Relaxed structures from a DFT study of one Ar atom in fluorosilicate glass (SiOF) with 7% F (modelled as Si36F8O68)

They can include metastable forms, forms that only their symmetry keeps from distorting, and reference structures, such as a clean host or a free molecule. Many lattices were held, and may come from another functional. Learned potentials proposed many of the starting structures, and made any amorphous part.

A cell of the film with one added Ar (1 Ar, 8 F, 68 O and 36 Si atoms), relaxed in r2SCAN+rVV10:
113
Lattice="12.0532 0.0236 -0.2607 0.0233 12.0602 -0.1696 -0.2632 -0.1715 11.6149" pbc="T T T"
Si 4.087 11.289 -0.086
O 3.15 7.331 0.02
O 10.901 2.627 0.115
O 8.941 0.909 0.451
O 11.077 8.506 0.455
O 5.578 11.046 0.518
O 7.159 7.118 0.55
O 3.488 2.567 0.89
O 3.129 0.009 1.147
Si 4.62 3.723 1.068
Si 9.88 1.984 1.21
O 3.904 5.134 1.249
Si 3.268 6.593 1.442
Si 2.919 1.421 1.891
O 8.882 3.072 1.861
O 1.766 6.543 2.011
Si 7.845 7.07 2.013
Si 10.643 8.451 2.007
Si 6.074 11.279 2.029
O 9.072 8.11 2.124
O 1.368 1.629 2.232
F 7.453 10.544 2.231
O 10.794 1.315 2.345
O 8.406 5.584 2.267
O 5.481 3.331 2.4
O 6.248 0.788 2.522
O 4.204 7.361 2.522
O 10.969 9.901 2.648
O 11.494 7.288 2.749
Si 8.887 4.24 2.976
O 4.926 10.652 2.958
O 6.736 7.393 3.133
Si 0.196 1.356 3.306
O 3.813 1.496 3.264
Si 5.377 1.952 3.254
Si 0.887 6.627 3.351
O 10.379 4.375 3.552
Si 5.255 7.351 3.753
O 0.418 11.959 3.8
O 0.786 5.117 3.911
Si 11.485 10.749 3.923
O 7.92 3.868 4.22
O 2.697 9.867 4.216
Si 11.773 4.122 4.3
Si 4.295 10.094 4.316
O 0.2 2.566 4.386
O 1.617 7.516 4.485
O 4.997 8.674 4.648
O 5.995 2.166 4.731
O 10.206 11.371 4.684
O 5.063 6.094 4.772
O 8.561 1.402 4.927
Si 7.501 2.609 5.123
Si 1.683 8.99 5.144
O 0.251 9.728 5.153
Ar 8.656 7.188 5.526
F 7.406 10.106 5.537
O 4.57 11.157 5.488
Si 9.567 0.463 5.777
O 11.638 4.494 5.871
F 11.535 7.102 6.081
F 10.717 1.374 6.368
Si 4.818 5.891 6.361
O 3.726 4.695 6.62
F 7.509 2.996 6.654
O 2.202 8.875 6.667
O 8.817 11.849 6.846
O 4.223 7.221 7.043
Si 7.638 10.761 6.965
O 6.197 5.526 7.107
Si -0.08 5.74 7.067
Si 4.736 11.191 7.085
O 1.499 5.899 7.359
O 6.289 11.525 7.411
Si 3.422 8.474 7.649
O 4.416 9.751 7.748
O 3.743 0.28 7.826
Si 2.606 4.8 7.78
O 8.051 9.587 7.989
O 1.791 3.444 8.104
O 8.548 5.498 8.216
O 11.186 5.61 8.184
Si 6.965 5.343 8.512
F 3.365 5.251 9.104
Si 9.88 5.553 9.118
O 2.919 8.116 9.139
O 11.729 2.473 9.246
O 6.627 3.907 9.162
Si 3.6 0.976 9.274
O 4.511 2.312 9.296
Si 1.253 2.733 9.46
O 2.059 1.352 9.596
O 6.578 6.492 9.571
Si 8.413 9.811 9.56
O 9.268 1.643 9.659
O 9.976 9.489 9.832
O 8.062 11.352 9.852
O 9.918 4.225 10.017
Si 10.403 2.697 10.14
Si 5.831 2.853 10.069
O 9.899 6.849 10.086
F 0.11 8.103 10.147
O 4.077 -0.081 10.375
O 6.758 1.577 10.419
Si 8.167 0.807 10.524
Si 10.702 8.198 10.484
O 7.566 8.811 10.477
F 1.565 3.723 10.662
Si 6.537 7.599 10.733
O 5.066 8.222 10.712
Si 3.463 8.286 10.651
O 3.051 9.752 11.195
O 5.353 3.59 11.424

A cell of the film with one added Ar (1 Ar, 8 F, 68 O and 36 Si atoms), relaxed in r2SCAN+rVV10:
113
Lattice="12.0532 0.0236 -0.2607 0.0233 12.0602 -0.1696 -0.2632 -0.1715 11.6149" pbc="T T T"
Si 3.629 11.326 -0.196
O 3.223 7.194 0.043
O 10.934 2.615 0.079
O 5.125 11.518 0.37
O 9.022 0.866 0.497
O 11.272 8.425 0.587
O 7.147 7.05 0.704
O 3.554 2.472 0.81
O 2.6 0.071 0.957
Si 4.654 3.636 1.074
Si 9.953 1.977 1.212
O 3.889 5.006 1.347
F 7.129 10.334 1.271
Si 3.35 6.508 1.501
Si 5.92 11.246 1.722
Si 2.857 1.417 1.818
O 8.925 3.047 1.843
Si 7.931 7.031 2.117
Si 10.758 8.429 2.115
O 1.88 6.543 2.158
O 9.187 8.051 2.157
O 10.891 1.368 2.359
O 1.441 1.947 2.351
O 5.527 3.166 2.369
O 8.446 5.532 2.364
O 6.389 0.603 2.495
O 4.392 7.255 2.493
O 11.026 9.914 2.724
O 4.965 10.477 2.766
O 11.603 7.302 2.912
Si 8.937 4.162 3.006
O 3.901 1.229 3.077
Si 5.45 1.756 3.169
Si 0.28 1.431 3.344
O 6.893 7.386 3.298
O 10.449 4.324 3.521
Si 0.993 6.624 3.497
O 0.651 11.968 3.61
Ar 8.179 10.552 3.679
Si 5.364 7.304 3.789
Si 11.686 10.836 3.887
O 0.842 5.115 4.066
O 7.996 3.711 4.243
Si 4.405 10.07 4.219
O 2.799 9.902 4.255
Si 11.784 4.111 4.38
O 0.19 2.532 4.542
O 1.726 7.537 4.616
O 5.03 8.642 4.619
O 6.023 1.998 4.661
O 10.58 11.693 4.673
O 5.124 6.074 4.828
O 8.554 1.3 5.179
Si 7.478 2.499 5.164
Si 1.796 9.043 5.21
O 0.382 9.809 5.158
O 4.832 11.154 5.333
Si 9.652 0.378 5.916
O 11.508 4.519 5.92
F 7.311 9.395 5.906
F 11.221 7.111 6.04
Si 4.781 5.933 6.405
F 7.311 3.005 6.649
O 3.591 4.824 6.603
O 9.01 11.319 6.681
F 10.556 1.316 6.809
Si 11.789 5.842 6.802
O 2.25 8.996 6.758
Si 4.95 11.197 6.945
O 4.21 7.293 7.037
Si 7.744 10.408 7.04
O 6.092 5.534 7.241
O 1.319 6.09 7.282
O 6.513 11.422 7.321
O 4.005 0.344 7.64
Si 2.43 4.994 7.713
Si 3.503 8.571 7.691
O 4.543 9.807 7.665
O 1.59 3.653 7.992
O 11.056 5.677 8.208
O 8.133 9.41 8.228
O 8.417 5.627 8.39
Si 6.843 5.349 8.653
Si 3.519 0.897 9.076
O 1.981 1.376 9.064
F 3.154 5.416 9.064
O 11.683 2.5 9.188
O 6.567 3.844 9.181
Si 9.802 5.575 9.207
O 3.08 8.225 9.209
Si 1.194 2.75 9.267
O 4.482 2.14 9.453
O 9.27 1.556 9.674
O 6.371 6.434 9.762
Si 8.455 9.726 9.775
O 3.513 11.715 9.924
O 9.828 4.175 9.992
O 8.048 11.269 9.984
Si 10.376 2.666 10.111
Si 5.821 2.769 10.117
O 10.022 9.463 10.083
F 0.141 8.046 10.186
O 9.94 6.8 10.26
O 6.787 1.526 10.49
Si 8.192 0.742 10.591
F 1.667 3.531 10.567
Si 10.778 8.14 10.626
O 7.618 8.682 10.643
Si 3.482 8.268 10.776
Si 6.496 7.564 10.911
O 5.086 8.337 10.962
O 5.382 3.587 11.437
O 2.871 9.629 11.405

A cell of the film (8 F, 68 O and 36 Si atoms), relaxed in r2SCAN+rVV10:
112
Lattice="12.0532 0.0236 -0.2607 0.0233 12.0602 -0.1696 -0.2632 -0.1715 11.6149" pbc="T T T"
O 5.677 3.715 -0.163
Si 4.095 11.302 -0.073
O 10.876 2.6 0.102
O 3.184 7.346 0.069
O 8.939 0.856 0.446
O 11.099 8.477 0.458
O 5.59 11.067 0.526
O 7.091 7.156 0.647
O 3.509 2.586 0.918
Si 4.672 3.713 1.089
O 3.145 0.028 1.16
Si 9.872 1.94 1.201
O 3.992 5.143 1.245
Si 3.343 6.59 1.479
Si 2.937 1.435 1.91
O 8.862 3.01 1.862
Si 10.678 8.41 2.012
Si 6.076 11.262 2.046
O 1.858 6.506 2.083
Si 7.857 7.043 2.067
O 9.114 8.048 2.145
O 1.382 1.635 2.242
O 8.382 5.53 2.238
F 7.445 10.506 2.241
O 10.804 1.277 2.324
O 5.518 3.311 2.426
O 4.302 7.353 2.542
O 6.263 0.761 2.57
O 10.989 9.865 2.647
O 11.551 7.257 2.741
Si 8.89 4.199 2.954
O 4.92 10.622 2.958
Si 0.2 1.33 3.296
O 3.828 1.499 3.286
Si 5.397 1.938 3.287
O 6.823 7.352 3.266
Si 0.93 6.593 3.389
O 10.403 4.356 3.471
Si 5.309 7.337 3.811
O 0.436 11.93 3.78
Si 11.499 10.726 3.914
O 0.803 5.086 3.952
O 7.967 3.837 4.234
O 2.709 9.827 4.236
Si 11.759 4.088 4.284
Si 4.304 10.074 4.328
O 0.18 2.53 4.386
O 1.619 7.486 4.546
O 5.026 8.67 4.682
O 10.217 11.358 4.662
O 6.015 2.163 4.763
O 5.061 6.087 4.823
O 8.567 1.371 4.976
Si 7.526 2.596 5.151
Si 1.686 8.973 5.173
O 0.257 9.715 5.16
F 7.428 10.011 5.548
O 4.572 11.151 5.489
Si 9.582 0.416 5.797
O 11.554 4.44 5.852
F 11.352 7.03 6.046
F 10.731 1.314 6.407
Si 4.79 5.894 6.409
O 3.685 4.709 6.647
F 7.537 3.011 6.674
O 2.183 8.887 6.705
Si 11.881 5.724 6.771
O 8.848 11.756 6.85
Si 7.653 10.685 6.967
O 4.194 7.231 7.074
Si 4.753 11.186 7.085
O 6.154 5.527 7.177
O 1.413 5.896 7.279
O 6.317 11.483 7.394
Si 3.405 8.489 7.684
O 3.786 0.298 7.823
Si 2.526 4.827 7.766
O 4.405 9.761 7.766
O 8.037 9.513 8.007
O 1.736 3.46 8.099
O 8.522 5.536 8.225
O 11.16 5.557 8.183
Si 6.952 5.327 8.561
F 3.235 5.315 9.104
Si 9.859 5.519 9.123
O 11.714 2.44 9.243
O 6.665 3.864 9.175
O 2.905 8.137 9.175
Si 3.608 0.982 9.272
O 4.513 2.32 9.32
Si 1.232 2.722 9.452
O 2.061 1.352 9.565
O 9.268 1.571 9.648
Si 8.421 9.745 9.571
O 6.563 6.418 9.68
O 9.989 9.429 9.822
O 8.062 11.285 9.859
O 9.86 4.166 9.984
Si 10.379 2.651 10.125
Si 5.857 2.817 10.08
O 9.921 6.788 10.123
F 0.123 8.05 10.145
O 4.068 -0.082 10.376
O 6.759 1.514 10.402
Si 8.167 0.743 10.518
Si 10.719 8.148 10.489
O 7.6 8.744 10.51
F 1.543 3.694 10.669
O 5.076 8.244 10.701
Si 3.47 8.299 10.681
Si 6.526 7.577 10.791
O 3.058 9.761 11.23

A cell of the film with one added Ar (1 Ar, 8 F, 68 O and 36 Si atoms), relaxed in r2SCAN+rVV10:
113
Lattice="11.7977 -0.0413 0.3888 -0.0411 11.6705 -0.2597 0.3926 -0.262 12.277" pbc="T T T"
Si 7.215 6.898 0.22
O 0.201 0.337 0.29
Si 2.575 4.024 0.33
O 3.945 4.928 0.356
Si 5.687 9.419 0.364
O 2.962 2.488 0.709
O 6.211 7.981 0.841
O 9.716 4.216 0.889
O 4.205 9.593 0.947
O 6.667 10.559 0.944
Si 2.68 9.128 1.044
Si 6.498 0.482 1.129
O 4.911 0.76 1.231
O 9.563 0.915 1.224
O 1.489 4.549 1.397
O 8.124 6.307 1.398
O 1.817 10.453 1.369
Si 0.377 11.149 1.374
Si 3.964 1.903 1.83
Si 8.668 4.894 1.918
O 11.004 9.999 1.942
O 7.349 3.947 2.03
F 10.534 7.48 1.967
O 2.466 8.023 2.197
O 7.288 1.138 2.387
O 4.899 3.1 2.371
Si 8.883 1.123 2.656
F 0.324 0.474 2.866
Si 10.71 8.74 2.91
Si 6.052 4.009 2.979
Si 1.22 4.569 3.001
F 5.539 5.504 3.022
O 3.133 1.366 3.115
O 9.419 2.413 3.413
O 9.352 5.007 3.383
O 1.161 6.098 3.479
Si 1.563 7.652 3.476
O 0.197 8.53 3.463
F 9.235 -0.089 3.606
O 2.41 3.806 3.79
O 11.64 3.782 3.767
O 9.398 8.913 3.816
Ar 5.488 8.303 3.905
Si 10.064 3.724 4.089
Si 2.795 2.341 4.374
O 6.388 3.546 4.489
O 2.376 8 4.817
O 7.616 10.369 5.148
O 1.575 1.762 5.214
O 6.365 1.038 5.257
O 4.101 2.463 5.323
Si 8.796 9.281 5.265
Si 5.7 2.492 5.497
O 9.765 3.669 5.666
F 5.117 10.595 5.798
Si 6.516 11.326 5.813
F 8.181 7.961 5.884
O 0.283 11.352 5.853
O 9.938 9.793 6.278
Si 2.025 8.261 6.363
Si 0.756 1.198 6.466
O 0.491 8.767 6.478
O 3.028 9.38 6.935
F 5.989 2.96 6.979
Si 11.377 10.049 6.963
O 11.279 2.093 7.136
Si 9.906 2.933 7.098
O 2.206 6.885 7.19
O 8.687 1.906 7.376
O 6.921 -0.013 7.598
O 1.672 1.232 7.783
O 9.88 4.064 8.237
Si 3.716 9.893 8.296
Si 7.931 0.928 8.424
O 2.559 4.663 8.546
Si 1.694 6.025 8.452
O 5.225 9.318 8.49
O 11.201 10.415 8.529
O 3.77 -0.17 8.593
O 11.935 5.656 8.645
Si 2.75 1.022 8.941
O 8.987 -0.008 9.193
O 3.598 2.358 9.195
Si 10.495 5.197 9.199
O 9.52 6.488 9.182
O 7.103 7.618 9.292
O 7.095 1.741 9.538
O 2.825 9.337 9.547
Si 9.953 10.571 9.544
Si 3.342 3.865 9.706
Si 5.759 8.406 9.721
O 9.25 9.124 9.665
O 1.925 6.853 9.828
Si 8.633 7.649 9.865
O 4.769 4.562 10.06
O 4.51 7.449 10.184
F 1.951 0.651 10.257
Si 2.96 7.953 10.386
O 10.703 4.543 10.672
O 6.101 9.321 11.022
O 10.479 11.129 10.958
Si 7.34 2.113 11.086
O 2.435 3.82 11.075
O 8.711 2.95 11.177
Si 5.506 4.491 11.51
O 8.601 7.346 11.45
O 11.144 2.048 11.636
O 6.117 2.997 11.649
Si 10.191 3.369 11.656
O 6.711 5.534 11.709
O 2.599 8.202 11.927
O 7.439 0.78 11.993
Si 11.017 0.558 12.283

A cell of the film with one added Ar (1 Ar, 8 F, 68 O and 36 Si atoms), relaxed in r2SCAN+rVV10:
113
Lattice="11.7977 -0.0413 0.3888 -0.0411 11.6705 -0.2597 0.3926 -0.262 12.277" pbc="T T T"
O 0.171 0.296 0.248
Si 7.201 6.917 0.214
Si 2.563 4.035 0.315
O 3.93 4.943 0.338
Si 5.709 9.437 0.361
O 2.956 2.502 0.697
O 9.693 4.208 0.903
O 6.221 8.004 0.873
O 4.227 9.637 0.94
O 6.684 10.587 0.927
Si 2.72 9.111 1.038
Si 6.508 0.511 1.124
O 4.924 0.799 1.223
O 9.573 0.941 1.245
O 1.801 10.412 1.287
Si 0.372 11.127 1.338
O 1.48 4.564 1.383
O 8.136 6.321 1.368
Si 3.961 1.929 1.822
Si 8.649 4.909 1.92
O 7.318 3.983 2.043
F 10.559 7.461 2.037
O 10.993 9.996 1.97
O 2.527 8.052 2.234
O 7.291 1.163 2.388
O 4.87 3.146 2.372
Si 8.883 1.144 2.672
F 0.364 0.471 2.816
Si 6.029 4.033 3.004
Si 1.215 4.589 2.988
Si 10.735 8.742 2.951
O 3.128 1.371 3.096
F 5.536 5.534 3.1
O 9.41 2.43 3.442
O 9.327 5.027 3.388
O 1.187 6.118 3.468
Si 1.603 7.669 3.493
O 0.243 8.558 3.481
F 9.227 -0.074 3.619
O 2.389 3.804 3.779
O 11.624 3.822 3.751
O 9.429 8.909 3.862
Si 10.055 3.754 4.095
Si 2.766 2.335 4.357
O 6.367 3.515 4.496
O 2.405 8 4.843
O 6.304 0.992 5.227
O 1.535 1.75 5.18
O 7.619 10.348 5.154
O 4.063 2.452 5.319
Si 8.802 9.267 5.3
Si 5.663 2.455 5.488
O 9.785 3.711 5.678
F 5.128 10.504 5.774
Si 6.496 11.294 5.798
F 8.181 7.944 5.905
O 0.275 11.339 5.866
O 9.931 9.779 6.327
Si 2.029 8.248 6.384
Si 0.742 1.193 6.454
O 0.492 8.752 6.492
F 5.956 2.9 6.976
O 3.014 9.37 6.976
Si 11.381 10.037 6.99
O 11.259 2.08 7.136
Si 9.904 2.951 7.1
O 2.216 6.863 7.192
O 8.658 1.949 7.351
O 6.895 0.006 7.574
O 1.689 1.246 7.749
O 9.9 4.068 8.257
Si 3.708 9.873 8.334
Si 7.914 0.95 8.39
Si 1.725 5.984 8.446
O 2.558 4.6 8.504
O 5.231 9.33 8.499
O 3.739 -0.194 8.633
O 11.216 10.407 8.558
O 11.954 5.66 8.671
Si 2.725 1.012 8.941
O 8.997 0.013 9.117
O 3.599 2.324 9.223
Si 10.509 5.208 9.214
O 9.546 6.51 9.183
O 7.119 7.615 9.233
O 7.093 1.743 9.529
Si 9.929 10.594 9.522
O 9.207 9.156 9.633
O 2.847 9.283 9.592
Si 3.338 3.842 9.695
Si 5.791 8.401 9.703
O 2.025 6.762 9.834
Si 8.632 7.665 9.839
O 4.759 4.553 10.045
F 1.877 0.654 10.23
O 4.576 7.409 10.163
Si 3.028 7.882 10.398
O 10.703 4.571 10.697
O 10.398 11.174 10.947
O 6.135 9.3 11.016
Si 7.342 2.131 11.072
O 2.423 3.822 11.059
O 8.711 2.973 11.154
O 8.559 7.373 11.425
Si 5.496 4.504 11.497
Ar 11.535 8.207 11.488
O 11.139 2.064 11.642
O 6.122 3.015 11.639
Si 10.184 3.384 11.663
O 6.686 5.56 11.708
O 7.455 0.807 11.989
O 2.704 8.09 11.952
Si 10.992 0.571 12.277

A cell of the film with one added Ar (1 Ar, 8 F, 68 O and 36 Si atoms), relaxed in r2SCAN+rVV10:
113
Lattice="11.7977 -0.0413 0.3888 -0.0411 11.6705 -0.2597 0.3926 -0.262 12.277" pbc="T T T"
Si 7.217 6.896 0.249
O 0.207 0.33 0.256
Si 2.565 4.006 0.333
O 3.924 4.927 0.366
Si 5.719 9.417 0.382
O 2.967 2.477 0.725
O 9.676 4.177 0.884
O 6.235 7.988 0.896
O 4.228 9.613 0.928
Si 2.703 9.156 1.039
O 6.683 10.564 0.969
Si 6.502 0.486 1.164
O 9.551 0.859 1.183
O 4.92 0.771 1.299
Si 0.392 11.156 1.346
O 1.464 4.522 1.391
O 8.141 6.295 1.41
O 1.844 10.486 1.351
Si 3.961 1.919 1.867
Si 8.655 4.87 1.929
O 11.035 9.989 1.908
F 10.577 7.465 1.976
O 7.319 3.953 2.056
O 2.507 8.071 2.209
O 7.317 1.133 2.41
O 4.874 3.138 2.4
Si 8.918 1.102 2.629
F 0.324 0.487 2.831
Si 10.738 8.745 2.894
Si 6.026 4.05 3.007
Si 1.223 4.594 2.999
F 5.539 5.555 3.043
O 3.124 1.393 3.152
O 9.487 2.405 3.33
O 9.343 4.978 3.393
O 1.19 6.133 3.43
Si 1.591 7.684 3.473
O 0.224 8.566 3.458
F 9.305 -0.088 3.592
O 2.418 3.846 3.793
O 11.65 3.826 3.819
O 9.411 8.922 3.779
Si 10.071 3.696 4.087
Si 2.776 2.383 4.395
O 6.351 3.589 4.521
O 2.391 8.007 4.827
O 7.664 10.467 5.083
O 6.306 1.068 5.244
O 1.529 1.826 5.214
Si 8.785 9.319 5.21
O 4.064 2.506 5.369
Si 5.666 2.525 5.521
O 9.721 3.539 5.647
F 5.158 10.521 5.68
F 8.056 8.046 5.801
Si 6.504 11.342 5.76
O 0.247 11.38 5.795
Ar 10.599 6.458 5.946
O 9.941 9.751 6.245
Si 2.048 8.278 6.373
Si 0.744 1.206 6.461
O 0.536 8.834 6.497
O 3.087 9.364 6.945
Si 11.367 10.076 6.928
F 5.985 2.966 7.004
Si 9.884 2.891 7.117
O 11.274 2.084 7.206
O 2.177 6.893 7.195
O 8.675 1.868 7.432
O 6.863 -0.016 7.562
O 1.702 1.181 7.748
O 9.867 4.072 8.206
Si 3.75 9.893 8.309
Si 7.867 0.888 8.438
Si 1.696 6.03 8.466
O 5.259 9.325 8.518
O 11.154 10.475 8.479
O 3.806 -0.171 8.594
O 2.574 4.677 8.552
O 11.942 5.631 8.685
Si 2.77 1.015 8.921
O 8.878 -0.085 9.22
O 3.6 2.363 9.167
Si 10.491 5.17 9.203
O 9.517 6.457 9.197
O 7.114 7.596 9.292
Si 9.926 10.551 9.523
O 7.028 1.702 9.551
O 2.846 9.345 9.555
Si 3.348 3.862 9.705
Si 5.783 8.396 9.738
O 9.293 9.077 9.658
O 1.936 6.864 9.837
Si 8.64 7.623 9.877
O 4.771 4.56 10.073
F 1.966 0.652 10.237
O 4.523 7.454 10.201
Si 2.973 7.96 10.395
O 10.682 4.508 10.672
O 10.483 11.113 10.922
O 6.158 9.295 11.04
Si 7.307 2.095 11.09
O 8.692 2.914 11.146
O 2.438 3.793 11.071
Si 5.496 4.495 11.53
O 8.593 7.338 11.465
O 11.131 2.029 11.622
O 6.109 3.001 11.668
Si 10.163 3.337 11.65
O 6.693 5.543 11.744
O 2.607 8.212 11.935
O 7.412 0.777 12.015
Si 11.016 0.534 12.253

A cell of the film with one added Ar (1 Ar, 8 F, 68 O and 36 Si atoms), relaxed in r2SCAN+rVV10:
113
Lattice="11.7977 -0.0413 0.3888 -0.0411 11.6705 -0.2597 0.3926 -0.262 12.277" pbc="T T T"
O 0.233 0.273 0.212
Si 7.211 6.914 0.227
Si 2.585 3.959 0.296
O 3.938 4.888 0.345
Si 5.748 9.461 0.39
O 2.983 2.433 0.695
O 9.661 4.166 0.89
O 6.222 8.004 0.868
O 6.78 10.577 0.927
O 4.3 9.704 1.032
Si 6.589 0.499 1.113
O 5.001 0.772 1.176
Si 2.774 9.253 1.158
O 9.628 0.837 1.252
O 1.45 4.494 1.301
O 8.145 6.314 1.38
O 1.899 10.578 1.448
Si 0.425 11.195 1.36
Si 4.013 1.864 1.799
Si 8.647 4.893 1.919
F 10.612 7.485 1.958
O 11.114 9.999 1.993
O 7.312 3.979 2.051
O 2.596 8.176 2.339
O 7.352 1.153 2.386
O 4.899 3.09 2.361
Si 8.944 1.113 2.67
F 0.295 0.609 2.767
Si 1.252 4.55 2.909
Si 10.794 8.723 2.927
Si 6.022 4.009 3.006
O 3.212 1.262 3.074
F 5.495 5.498 3.098
O 9.47 2.428 3.385
O 9.334 5.017 3.382
O 1.341 6.084 3.362
Si 1.655 7.647 3.531
O 0.25 8.465 3.509
O 2.423 3.693 3.625
F 9.28 -0.067 3.666
O 11.643 3.861 3.732
O 9.461 8.907 3.8
Si 10.079 3.746 4.076
Si 2.788 2.259 4.287
O 6.356 3.498 4.502
O 2.387 7.907 4.941
O 1.533 1.681 5.08
O 7.604 10.316 5.08
O 6.286 0.964 5.197
Si 8.8 9.247 5.227
O 4.045 2.429 5.296
Si 5.646 2.424 5.474
O 9.789 3.658 5.656
F 8.182 7.91 5.806
F 5.138 10.476 5.782
O 0.288 11.266 5.772
Si 6.506 11.266 5.761
Ar 1.041 4.626 6.044
O 9.898 9.764 6.287
Si 0.754 1.119 6.36
Si 2.01 8.299 6.455
O 0.449 8.723 6.493
Si 11.351 10.018 6.943
F 5.938 2.846 6.969
O 2.947 9.503 6.98
O 11.253 1.97 7.06
Si 9.951 2.917 7.086
O 8.686 1.965 7.422
O 2.253 7.044 7.433
O 6.95 -0.02 7.524
O 1.723 1.185 7.637
O 10.085 4.059 8.21
Si 7.922 0.919 8.398
Si 3.677 9.933 8.352
O 5.182 9.337 8.522
O 11.197 10.446 8.495
O 2.515 4.764 8.627
Si 1.685 6.147 8.642
O 3.778 -0.133 8.673
O 11.91 5.886 8.841
Si 2.739 1.076 8.863
O 3.584 2.426 9.047
O 8.961 -0.038 9.166
Si 10.506 5.217 9.244
O 9.406 6.403 9.194
O 7.073 7.652 9.291
O 7.056 1.689 9.522
Si 9.943 10.553 9.511
O 9.283 9.081 9.61
O 2.806 9.362 9.613
Si 3.349 3.887 9.681
Si 5.746 8.445 9.754
Si 8.605 7.638 9.853
O 4.78 4.568 10.052
O 1.94 6.883 10.059
F 1.872 0.806 10.162
O 4.517 7.494 10.268
Si 2.982 8.018 10.513
O 10.718 4.535 10.703
O 10.452 11.101 10.936
Si 7.351 2.112 11.048
O 2.46 3.735 11.043
O 6.119 9.363 11.046
O 8.711 2.973 11.081
O 8.574 7.38 11.447
Si 5.511 4.486 11.506
O 11.111 2.015 11.638
O 6.136 2.995 11.627
Si 10.174 3.347 11.65
O 6.695 5.548 11.731
O 7.535 0.809 11.985
O 2.674 8.317 12.055
Si 11.025 0.513 12.262

A cell of the film with one added Ar (1 Ar, 8 F, 68 O and 36 Si atoms), relaxed in r2SCAN+rVV10:
113
Lattice="11.7977 -0.0413 0.3888 -0.0411 11.6705 -0.2597 0.3926 -0.262 12.277" pbc="T T T"
Si 7.198 6.898 0.226
O 0.178 0.314 0.265
Si 2.561 4.038 0.33
O 3.937 4.933 0.351
Si 5.669 9.407 0.371
O 2.939 2.501 0.709
O 9.651 4.177 0.882
O 6.2 7.976 0.87
O 4.182 9.583 0.936
Si 2.659 9.112 1.037
O 6.632 10.559 0.953
Si 6.465 0.482 1.133
O 9.542 0.897 1.206
O 4.883 0.776 1.255
Si 0.351 11.127 1.349
O 1.482 4.574 1.398
O 8.116 6.3 1.394
O 1.794 10.437 1.353
Si 3.93 1.92 1.842
Si 8.631 4.879 1.922
O 10.983 9.969 1.905
F 10.558 7.441 1.969
O 7.296 3.96 2.056
O 2.459 8.013 2.197
O 7.272 1.142 2.377
O 4.85 3.128 2.392
Si 8.868 1.111 2.64
F 0.285 0.448 2.842
Si 10.708 8.72 2.891
Si 6.013 4.011 3.023
Si 1.198 4.585 3.001
O 3.082 1.382 3.115
F 5.523 5.512 3.131
F 9.173 11.564 3.327
O 9.411 2.395 3.4
O 9.327 4.989 3.381
O 1.128 6.11 3.488
Si 1.555 7.659 3.479
O 0.196 8.551 3.455
O 11.621 3.785 3.749
O 2.385 3.826 3.799
O 9.39 8.886 3.788
Si 10.049 3.708 4.081
Si 2.743 2.353 4.376
O 6.357 3.484 4.512
O 2.376 8.007 4.815
O 7.59 10.326 5.102
O 6.261 0.96 5.23
O 1.501 1.791 5.2
Si 8.785 9.255 5.234
O 4.041 2.449 5.338
Si 5.642 2.43 5.502
O 9.759 3.641 5.659
F 5.115 10.452 5.768
O 0.263 11.35 5.838
Si 6.475 11.256 5.782
F 8.181 7.931 5.855
O 9.915 9.789 6.248
Si 2 8.252 6.359
Si 0.72 1.197 6.462
O 0.466 8.763 6.453
Ar 5.362 6.188 6.591
Si 11.352 10.045 6.94
F 5.946 2.86 6.992
O 2.996 9.362 6.96
Si 9.867 2.916 7.1
O 11.232 2.066 7.175
O 2.15 6.867 7.172
O 8.636 1.898 7.361
O 6.893 -0.054 7.559
O 1.669 1.232 7.756
O 9.833 4.056 8.232
Si 3.693 9.887 8.31
Si 7.884 0.901 8.396
Si 1.662 6.012 8.445
O 2.542 4.661 8.542
O 5.204 9.316 8.502
O 11.17 10.407 8.506
O 3.751 -0.176 8.588
O 11.906 5.622 8.651
Si 2.73 1.019 8.929
O 8.95 -0.026 9.163
O 3.573 2.354 9.2
Si 10.459 5.179 9.198
O 9.496 6.479 9.186
O 7.079 7.602 9.286
O 7.04 1.695 9.52
Si 9.922 10.562 9.519
O 9.226 9.114 9.65
O 2.81 9.341 9.571
Si 3.325 3.865 9.704
Si 5.737 8.39 9.722
O 1.896 6.855 9.811
Si 8.608 7.642 9.863
O 4.755 4.559 10.053
F 1.914 0.643 10.234
O 4.484 7.434 10.179
Si 2.935 7.941 10.385
O 10.657 4.529 10.675
O 10.448 11.127 10.931
O 6.093 9.292 11.029
Si 7.303 2.084 11.063
O 8.687 2.902 11.137
O 2.42 3.833 11.074
Si 5.495 4.49 11.503
O 8.573 7.355 11.452
O 11.125 2.038 11.629
O 6.102 2.993 11.634
Si 10.15 3.343 11.646
O 6.697 5.535 11.709
O 2.574 8.17 11.929
O 7.392 0.761 11.984
Si 10.994 0.545 12.263
